Relaxed point defects in CaY3CuAu3Si4 (C2/m)

Each is one defect in a periodic cell, named by the atoms that it adds and removes. Nearby atoms may have rearranged, and its site needn't be the most stable one. Unless it was free, the lattice is the bulk crystal's, which may come from another functional.

One Cu vacancy (Au18Ca6Cu5Si24Y18), relaxed in r2SCAN:
71
Lattice="7.2724 -4.2096 -7.9922 0.0112 -8.4192 8.0025 -14.5448 -16.8383 15.9844" pbc="T T T"
Y 3.636 -2.112 -3.991
Au 2.399 -8.421 -1.979
Cu 2.434 -4.209 -2.015
Si 4.843 -8.422 -1.893
Y 3.638 -10.531 0.001
Y 3.637 -6.315 0
Si 2.458 -12.628 1.895
Si -1.254 -14.705 1.995
Au 4.899 -12.629 1.987
Si -1.255 -10.551 1.996
Au 1.205 -10.51 2.011
Au 1.195 -6.34 2.015
Si -1.271 -6.214 1.994
Si -1.269 -2.192 1.993
Si 2.541 -8.42 2.094
Y 3.646 -14.725 4.006
Ca -0.026 -12.627 3.973
Y 0.007 -8.425 3.998
Si -2.533 -16.837 5.908
Si -2.53 -8.423 5.906
Au -1.193 -18.923 6.006
Cu -4.839 -16.839 5.975
Au -1.189 -14.75 5.983
Si 1.282 -14.648 5.988
Au -4.873 -12.625 6.007
Si 1.289 -10.617 5.997
Au -1.184 -10.506 5.987
Cu -4.843 -8.42 5.975
Au -1.187 -6.335 5.992
Si -2.429 -12.628 6.054
Ca -7.266 -21.049 7.995
Y -0.017 -21.047 8.031
Y -3.611 -18.972 8.031
Ca 0.012 -16.829 8.001
Y -3.638 -14.732 7.988
Ca -7.265 -12.636 7.99
Y 0.015 -12.634 7.993
Y -3.632 -10.516 7.99
Si -4.84 -16.823 9.873
Au -6.071 -23.14 10
Au -6.07 -18.954 10.001
Si -8.542 -18.855 9.991
Au -2.398 -16.811 9.979
Si -8.544 -14.832 9.995
Au -6.079 -14.708 10.005
Cu -2.421 -12.622 10.021
Au -6.066 -10.538 10.006
Si -4.752 -21.047 10.088
Si -4.731 -12.628 10.074
Y -3.605 -23.122 11.971
Y -7.265 -21.043 11.995
Y -3.603 -18.971 11.971
Ca -7.266 -16.84 11.998
Y -10.911 -14.733 11.995
Y -3.629 -14.737 11.999
Y -7.275 -12.628 11.988
Si -9.796 -21.047 13.903
Si -5.986 -27.278 13.985
Si -5.988 -23.239 13.983
Au -8.462 -23.137 13.983
Au -8.458 -18.96 14.002
Si -5.987 -18.85 13.985
Au -12.142 -16.841 14.021
Si -5.995 -14.821 13.988
Si -9.699 -16.839 14.137
Y -7.257 -25.255 15.987
Y -10.879 -18.913 16.025
Si -12.113 -21.061 17.861
Cu -9.694 -25.263 18.016
Au -9.672 -21.074 17.971
Ca -14.531 -21.046 19.984
